Relaxed structures from a DFT study of interstitial K at the Lomer edge dislocation in Si (Fd-3m)

They can include metastable forms and reference structures, such as a clean host or a free molecule. Learned potentials proposed many of the starting structures, and made any amorphous part.

The defect in the dipole's cell (KSi560, net moment 0.9 μB), relaxed in r2SCAN:
561
Lattice="19.118 -19.3038 -1.9265 19.1181 19.3038 1.9234 0 0 15.3992" pbc="T T T"
Si 19.201 -17.249 0
Si 21.218 -15.868 -0.001
Si 17.395 -15.838 0
Si 15.897 -11.673 0
Si 19.629 -11.74 -0.001
Si 23.468 -11.74 -0.002
Si 12.127 -11.545 0.001
Si 25.449 -10.38 -0.001
Si 10.193 -10.285 0
Si 14.053 -10.286 -0.001
Si 17.787 -10.315 -0.001
Si 21.553 -10.349 -0.002
Si 8.275 -6.468 0
Si 12.118 -6.467 -0.001
Si 15.829 -6.305 -0.001
Si 19.531 -6.195 -0.002
Si 23.386 -6.184 0.003
Si 27.33 -6.075 0.007
Si 31.29 -6.073 0.007
Si 10.196 -5.235 0
Si 6.492 -5.02 0
Si 13.901 -5.018 -0.001
Si 17.582 -4.812 -0.002
Si 21.394 -4.807 -0.001
Si 25.276 -4.762 0.01
Si 33.347 -4.761 0.012
Si 29.31 -4.656 0.042
Si 9.007 -1.243 -0.001
Si 11.389 -1.242 0
Si 5.414 -0.765 0.001
Si 14.982 -0.763 -0.001
Si 1.543 -0.709 0.001
Si 18.847 -0.711 0
Si 22.71 -0.672 0.003
Si 35.909 -0.666 0.002
Si 26.639 -0.535 0.009
Si 31.974 -0.532 0.009
Si 18.849 -18.594 1.924
Si 17.582 -14.482 1.925
Si 21.396 -14.498 1.924
Si 19.535 -13.106 1.924
Si 23.397 -13.14 1.924
Si 15.838 -12.979 1.929
Si 10.195 -9.003 1.924
Si 14.053 -9 1.923
Si 17.787 -8.978 1.923
Si 21.55 -8.961 1.925
Si 25.443 -8.95 1.928
Si 29.311 -8.94 1.925
Si 8.261 -7.742 1.925
Si 12.128 -7.74 1.924
Si 15.898 -7.616 1.924
Si 19.632 -7.56 1.923
Si 23.468 -7.58 1.928
Si 27.368 -7.506 1.933
Si 10.197 -3.99 1.925
Si 6.586 -3.719 1.925
Si 13.81 -3.717 1.925
Si 17.393 -3.457 1.923
Si 21.214 -3.436 1.923
Si 25.155 -3.346 1.923
Si 33.466 -3.345 1.924
Si 29.307 -3.122 1.919
Si 8.508 -2.475 1.924
Si 11.886 -2.476 1.925
Si 4.988 -2.097 1.925
Si 15.409 -2.096 1.924
Si 19.204 -2.052 1.924
Si 23.057 -2.024 1.925
Si 35.57 -2.022 1.924
Si 27.051 -1.899 1.923
Si 31.567 -1.899 1.923
Si 7.942 1.894 1.925
Si 12.45 1.894 1.925
Si 3.94 2.02 1.926
Si 16.445 2.024 1.925
Si 20.297 2.057 1.926
Si 24.087 2.106 1.93
Si 34.526 2.106 1.928
Si 10.198 3.107 1.925
Si 6.046 3.34 1.925
Si 14.345 3.341 1.926
Si 18.287 3.437 1.926
Si 22.104 3.465 1.926
Si 25.665 3.749 1.934
Si 32.951 3.751 1.934
Si 29.308 4.022 1.936
Si 8.257 7.475 1.925
Si 12.13 7.475 1.926
Si 16.036 7.565 1.926
Si 19.875 7.564 1.925
Si 23.607 7.629 1.924
Si 27.377 7.757 1.925
Si 10.195 8.915 1.926
Si 14.058 8.924 1.927
Si 17.952 8.954 1.926
Si 21.717 8.988 1.924
Si 25.451 9.016 1.923
Si 23.682 12.997 1.923
Si 16.12 13.122 1.931
Si 19.978 13.108 1.925
Si 18.115 14.495 1.926
Si 21.929 14.489 1.924
Si 27.597 2.533 1.991
Si 31.019 2.534 1.991
Si 19.199 -17.25 3.848
Si 21.216 -15.869 3.848
Si 17.391 -15.841 3.848
Si 15.903 -11.664 3.849
Si 19.63 -11.74 3.849
Si 23.469 -11.74 3.85
Si 12.13 -11.538 3.849
Si 10.193 -10.281 3.849
Si 14.056 -10.281 3.849
Si 17.792 -10.309 3.849
Si 21.554 -10.35 3.849
Si 8.274 -6.468 3.85
Si 12.118 -6.466 3.849
Si 15.831 -6.304 3.849
Si 19.535 -6.193 3.848
Si 23.396 -6.171 3.847
Si 27.346 -6.045 3.847
Si 31.273 -6.043 3.848
Si 10.196 -5.235 3.85
Si 6.49 -5.02 3.85
Si 13.902 -5.018 3.849
Si 17.584 -4.812 3.848
Si 21.399 -4.806 3.848
Si 25.289 -4.745 3.848
Si 33.334 -4.745 3.849
Si 29.31 -4.582 3.848
Si 9.007 -1.243 3.849
Si 11.39 -1.242 3.85
Si 14.984 -0.764 3.849
Si 18.849 -0.711 3.849
Si 22.716 -0.673 3.848
Si 35.903 -0.667 3.848
Si 26.653 -0.549 3.848
Si 31.961 -0.546 3.848
Si 7.548 0.544 3.85
Si 12.848 0.547 3.85
Si 16.788 0.674 3.85
Si 20.655 0.714 3.849
Si 24.519 0.767 3.85
Si 34.097 0.767 3.848
Si 6.171 4.737 3.85
Si 21.721 10.325 3.848
Si 25.454 10.302 3.847
Si 19.875 11.743 3.85
Si 23.61 11.686 3.848
Si 22.119 15.845 3.849
Si 18.294 15.867 3.85
Si 20.31 17.251 3.849
Si 25.449 -10.38 3.852
Si 5.413 -0.765 3.85
Si 1.54 -0.71 3.851
Si 3.605 0.667 3.85
Si 28.116 1.239 3.862
Si 30.499 1.241 3.863
Si 10.196 4.568 3.85
Si 14.218 4.737 3.851
Si 18.107 4.805 3.851
Si 21.918 4.82 3.851
Si 25.592 5.043 3.859
Si 33.027 5.045 3.859
Si 29.31 5.266 3.859
Si 8.234 6.03 3.85
Si 12.157 6.032 3.851
Si 16.108 6.166 3.852
Si 19.967 6.198 3.851
Si 23.663 6.323 3.853
Si 27.381 6.486 3.852
Si 31.237 6.488 3.851
Si 17.956 10.342 3.852
Si 14.062 10.354 3.855
Si 16.038 11.724 3.856
Si 12.138 11.798 3.86
Si 18.849 -18.593 5.773
Si 17.581 -14.483 5.771
Si 21.395 -14.499 5.772
Si 19.533 -13.108 5.772
Si 23.396 -13.143 5.772
Si 15.837 -12.979 5.768
Si 10.195 -9.003 5.775
Si 14.054 -9 5.775
Si 17.788 -8.977 5.775
Si 21.554 -8.957 5.772
Si 25.449 -8.94 5.772
Si 29.311 -8.933 5.773
Si 8.261 -7.741 5.775
Si 12.128 -7.74 5.775
Si 15.899 -7.616 5.775
Si 19.634 -7.559 5.774
Si 23.473 -7.572 5.772
Si 27.377 -7.49 5.772
Si 10.197 -3.99 5.775
Si 6.585 -3.719 5.775
Si 13.81 -3.717 5.774
Si 17.395 -3.457 5.773
Si 21.217 -3.436 5.772
Si 25.159 -3.345 5.771
Si 33.461 -3.344 5.773
Si 29.308 -3.115 5.772
Si 8.508 -2.476 5.774
Si 11.886 -2.476 5.775
Si 4.987 -2.098 5.775
Si 15.41 -2.096 5.774
Si 19.206 -2.053 5.774
Si 23.06 -2.024 5.772
Si 35.567 -2.022 5.772
Si 27.055 -1.899 5.772
Si 31.563 -1.899 5.772
Si 7.942 1.893 5.774
Si 12.451 1.894 5.775
Si 3.939 2.02 5.775
Si 16.446 2.024 5.774
Si 20.299 2.055 5.773
Si 24.091 2.101 5.773
Si 34.522 2.102 5.771
Si 27.616 2.489 5.771
Si 31.001 2.489 5.771
Si 10.198 3.106 5.775
Si 6.046 3.339 5.774
Si 14.345 3.34 5.776
Si 18.289 3.435 5.775
Si 22.107 3.462 5.774
Si 25.687 3.725 5.772
Si 32.928 3.728 5.772
Si 29.308 4.001 5.772
Si 8.258 7.476 5.776
Si 12.13 7.476 5.776
Si 16.035 7.565 5.777
Si 19.874 7.564 5.776
Si 23.601 7.638 5.773
Si 27.374 7.765 5.773
Si 10.195 8.917 5.777
Si 14.058 8.924 5.779
Si 17.951 8.954 5.777
Si 21.712 8.994 5.774
Si 25.447 9.021 5.773
Si 23.68 12.998 5.773
Si 16.11 13.134 5.775
Si 19.975 13.11 5.774
Si 18.11 14.497 5.775
Si 21.926 14.489 5.774
Si 19.201 -17.249 7.697
Si 21.217 -15.868 7.697
Si 17.395 -15.839 7.697
Si 15.896 -11.673 7.698
Si 19.628 -11.74 7.697
Si 23.468 -11.74 7.695
Si 12.127 -11.545 7.697
Si 21.553 -10.35 7.695
Si 25.448 -10.381 7.693
Si 10.193 -10.285 7.698
Si 14.053 -10.286 7.698
Si 17.787 -10.315 7.698
Si 8.274 -6.467 7.7
Si 12.118 -6.466 7.699
Si 15.831 -6.304 7.7
Si 19.535 -6.193 7.698
Si 23.396 -6.171 7.696
Si 27.347 -6.045 7.697
Si 31.274 -6.043 7.698
Si 10.196 -5.235 7.7
Si 6.49 -5.019 7.7
Si 13.902 -5.018 7.699
Si 17.585 -4.812 7.698
Si 21.4 -4.805 7.697
Si 25.289 -4.745 7.696
Si 33.334 -4.745 7.697
Si 29.311 -4.582 7.696
Si 9.007 -1.243 7.699
Si 11.39 -1.242 7.7
Si 5.413 -0.765 7.7
Si 14.984 -0.764 7.698
Si 1.54 -0.71 7.699
Si 18.85 -0.711 7.698
Si 22.716 -0.673 7.696
Si 35.903 -0.667 7.696
Si 26.654 -0.548 7.695
Si 31.961 -0.545 7.695
Si 7.548 0.544 7.699
Si 12.848 0.547 7.699
Si 3.605 0.667 7.7
Si 16.788 0.674 7.699
Si 20.656 0.714 7.698
Si 24.519 0.767 7.697
Si 34.097 0.767 7.695
Si 28.116 1.239 7.679
Si 30.499 1.241 7.68
Si 10.196 4.567 7.699
Si 6.171 4.736 7.699
Si 14.218 4.737 7.7
Si 18.108 4.803 7.699
Si 21.918 4.818 7.697
Si 25.592 5.043 7.685
Si 33.027 5.045 7.685
Si 29.31 5.266 7.684
Si 8.234 6.029 7.699
Si 12.157 6.03 7.7
Si 16.109 6.163 7.7
Si 19.968 6.197 7.699
Si 23.663 6.322 7.693
Si 27.381 6.487 7.693
Si 31.238 6.488 7.693
Si 17.953 10.347 7.7
Si 21.719 10.326 7.7
Si 25.454 10.302 7.699
Si 14.056 10.363 7.7
Si 16.034 11.731 7.7
Si 19.874 11.744 7.7
Si 23.609 11.687 7.699
Si 12.13 11.814 7.699
Si 22.118 15.845 7.699
Si 18.291 15.867 7.699
Si 20.308 17.25 7.699
Si 18.852 -18.591 9.622
Si 17.581 -14.482 9.622
Si 21.395 -14.498 9.622
Si 19.533 -13.106 9.622
Si 23.397 -13.14 9.621
Si 15.831 -12.985 9.623
Si 10.195 -9.005 9.624
Si 14.052 -9.003 9.624
Si 17.785 -8.98 9.623
Si 21.549 -8.961 9.62
Si 25.443 -8.95 9.617
Si 29.311 -8.94 9.62
Si 8.261 -7.743 9.624
Si 12.127 -7.742 9.624
Si 15.897 -7.618 9.624
Si 19.631 -7.561 9.621
Si 23.468 -7.58 9.616
Si 27.368 -7.506 9.611
Si 10.197 -3.99 9.625
Si 6.586 -3.719 9.624
Si 13.81 -3.717 9.624
Si 17.394 -3.457 9.623
Si 21.214 -3.436 9.621
Si 25.155 -3.346 9.62
Si 33.466 -3.345 9.621
Si 29.307 -3.122 9.625
Si 8.508 -2.475 9.624
Si 11.886 -2.475 9.625
Si 4.988 -2.097 9.625
Si 15.409 -2.096 9.623
Si 19.204 -2.052 9.623
Si 23.057 -2.024 9.62
Si 35.57 -2.022 9.62
Si 27.051 -1.899 9.621
Si 31.568 -1.898 9.621
Si 7.942 1.893 9.624
Si 12.45 1.894 9.624
Si 3.94 2.02 9.624
Si 16.446 2.024 9.624
Si 20.297 2.056 9.622
Si 24.088 2.105 9.617
Si 34.526 2.106 9.615
Si 27.597 2.534 9.55
Si 31.02 2.534 9.551
Si 10.198 3.106 9.624
Si 6.046 3.339 9.624
Si 14.345 3.34 9.625
Si 18.288 3.436 9.625
Si 22.104 3.464 9.623
Si 25.665 3.749 9.61
Si 32.951 3.751 9.61
Si 29.308 4.023 9.607
Si 8.258 7.475 9.623
Si 12.13 7.476 9.623
Si 16.036 7.564 9.623
Si 19.875 7.564 9.623
Si 23.607 7.629 9.622
Si 27.377 7.757 9.62
Si 10.195 8.917 9.622
Si 14.059 8.923 9.621
Si 17.952 8.953 9.623
Si 21.718 8.988 9.623
Si 25.451 9.016 9.622
Si 23.68 12.998 9.624
Si 16.11 13.134 9.624
Si 19.974 13.111 9.624
Si 18.11 14.497 9.624
Si 21.926 14.49 9.624
Si 19.2 -17.249 11.548
Si 21.217 -15.868 11.548
Si 17.394 -15.837 11.548
Si 15.897 -11.673 11.548
Si 19.629 -11.74 11.547
Si 23.468 -11.74 11.546
Si 12.126 -11.548 11.548
Si 25.449 -10.38 11.545
Si 10.193 -10.285 11.549
Si 14.052 -10.287 11.548
Si 17.787 -10.315 11.548
Si 21.553 -10.349 11.546
Si 8.275 -6.469 11.549
Si 12.117 -6.468 11.549
Si 15.829 -6.306 11.548
Si 19.531 -6.196 11.546
Si 23.386 -6.184 11.541
Si 27.33 -6.075 11.537
Si 31.29 -6.073 11.538
Si 10.196 -5.236 11.549
Si 6.492 -5.02 11.549
Si 13.901 -5.019 11.549
Si 17.581 -4.812 11.547
Si 21.393 -4.808 11.545
Si 25.276 -4.762 11.533
Si 33.347 -4.761 11.534
Si 29.31 -4.656 11.503
Si 9.008 -1.243 11.549
Si 11.389 -1.241 11.549
Si 5.414 -0.765 11.549
Si 14.982 -0.763 11.548
Si 1.543 -0.709 11.549
Si 18.847 -0.711 11.547
Si 22.71 -0.672 11.542
Si 35.908 -0.666 11.542
Si 26.639 -0.535 11.534
Si 31.974 -0.532 11.534
Si 7.548 0.544 11.549
Si 12.848 0.547 11.549
Si 3.606 0.668 11.549
Si 16.787 0.675 11.549
Si 20.652 0.716 11.547
Si 24.509 0.778 11.546
Si 34.106 0.778 11.544
Si 28.074 1.329 11.464
Si 30.54 1.331 11.465
Si 10.196 4.568 11.549
Si 6.171 4.737 11.549
Si 14.218 4.737 11.549
Si 18.108 4.805 11.549
Si 21.919 4.819 11.548
Si 25.6 5.035 11.546
Si 33.019 5.037 11.546
Si 29.31 5.255 11.542
Si 8.234 6.03 11.548
Si 12.157 6.031 11.549
Si 16.109 6.166 11.549
Si 19.968 6.198 11.549
Si 23.669 6.317 11.547
Si 27.385 6.482 11.545
Si 31.234 6.484 11.545
Si 17.957 10.342 11.547
Si 21.722 10.323 11.548
Si 25.455 10.299 11.548
Si 14.062 10.353 11.544
Si 16.039 11.723 11.544
Si 19.877 11.741 11.548
Si 23.611 11.684 11.548
Si 12.138 11.798 11.538
Si 22.119 15.845 11.549
Si 18.293 15.867 11.548
Si 20.309 17.251 11.548
Si 18.853 -18.591 13.474
Si 17.58 -14.482 13.474
Si 21.395 -14.498 13.473
Si 19.533 -13.106 13.473
Si 23.397 -13.14 13.472
Si 15.831 -12.985 13.473
Si 10.195 -9.005 13.474
Si 14.052 -9.003 13.473
Si 17.786 -8.98 13.473
Si 21.551 -8.96 13.472
Si 25.444 -8.949 13.472
Si 29.311 -8.943 13.472
Si 8.261 -7.743 13.474
Si 12.127 -7.742 13.474
Si 15.897 -7.618 13.473
Si 19.631 -7.561 13.472
Si 23.47 -7.577 13.472
Si 27.372 -7.506 13.472
Si 10.197 -3.99 13.474
Si 6.588 -3.72 13.474
Si 13.807 -3.718 13.474
Si 17.384 -3.458 13.472
Si 21.189 -3.442 13.471
Si 25.059 -3.396 13.471
Si 33.56 -3.394 13.472
Si 29.306 -3.325 13.472
Si 8.509 -2.475 13.473
Si 11.885 -2.475 13.474
Si 4.993 -2.097 13.475
Si 15.404 -2.095 13.473
Si 19.19 -2.052 13.473
Si 23.016 -2.021 13.472
Si 26.921 -1.978 13.472
Si 31.695 -1.977 13.472
Si 35.61 -2.018 13.472
K 29.307 -0.369 13.47
Si 7.942 1.894 13.474
Si 12.451 1.895 13.474
Si 3.939 2.02 13.474
Si 16.446 2.024 13.474
Si 20.298 2.056 13.473
Si 24.088 2.107 13.473
Si 34.525 2.108 13.471
Si 27.614 2.506 13.47
Si 31.002 2.507 13.471
Si 10.198 3.107 13.474
Si 6.046 3.34 13.474
Si 14.345 3.341 13.475
Si 18.288 3.437 13.475
Si 22.104 3.466 13.474
Si 25.682 3.734 13.472
Si 32.933 3.736 13.472
Si 29.308 4.015 13.472
Si 8.257 7.475 13.473
Si 12.13 7.475 13.474
Si 16.036 7.565 13.474
Si 19.875 7.564 13.474
Si 23.607 7.629 13.472
Si 27.378 7.755 13.472
Si 10.195 8.915 13.472
Si 14.058 8.924 13.473
Si 17.952 8.954 13.474
Si 21.717 8.988 13.473
Si 25.452 9.015 13.473
Si 23.682 12.996 13.472
Si 16.12 13.121 13.469
Si 19.979 13.107 13.473
Si 18.115 14.495 13.472
Si 21.929 14.489 13.473
Si 7.548 0.545 15.399
Si 12.847 0.547 15.399
Si 3.606 0.668 15.4
Si 16.787 0.675 15.399
Si 20.651 0.717 15.4
Si 24.508 0.778 15.4
Si 34.106 0.778 15.398
Si 10.196 4.568 15.399
Si 6.171 4.737 15.399
Si 14.218 4.737 15.4
Si 18.108 4.805 15.399
Si 21.919 4.819 15.4
Si 25.6 5.035 15.398
Si 33.019 5.037 15.398
Si 29.31 5.255 15.401
Si 8.234 6.03 15.399
Si 12.157 6.032 15.4
Si 16.109 6.166 15.4
Si 19.968 6.198 15.4
Si 23.669 6.317 15.398
Si 27.385 6.483 15.399
Si 31.234 6.484 15.399
Si 17.955 10.343 15.4
Si 21.722 10.323 15.398
Si 25.455 10.299 15.397
Si 14.061 10.355 15.399
Si 16.037 11.726 15.399
Si 19.876 11.742 15.399
Si 23.611 11.685 15.397
Si 12.134 11.798 15.399
Si 22.128 15.843 15.398
Si 18.318 15.861 15.398
Si 20.323 17.251 15.398
Si 28.073 1.329 15.476
Si 30.539 1.331 15.477
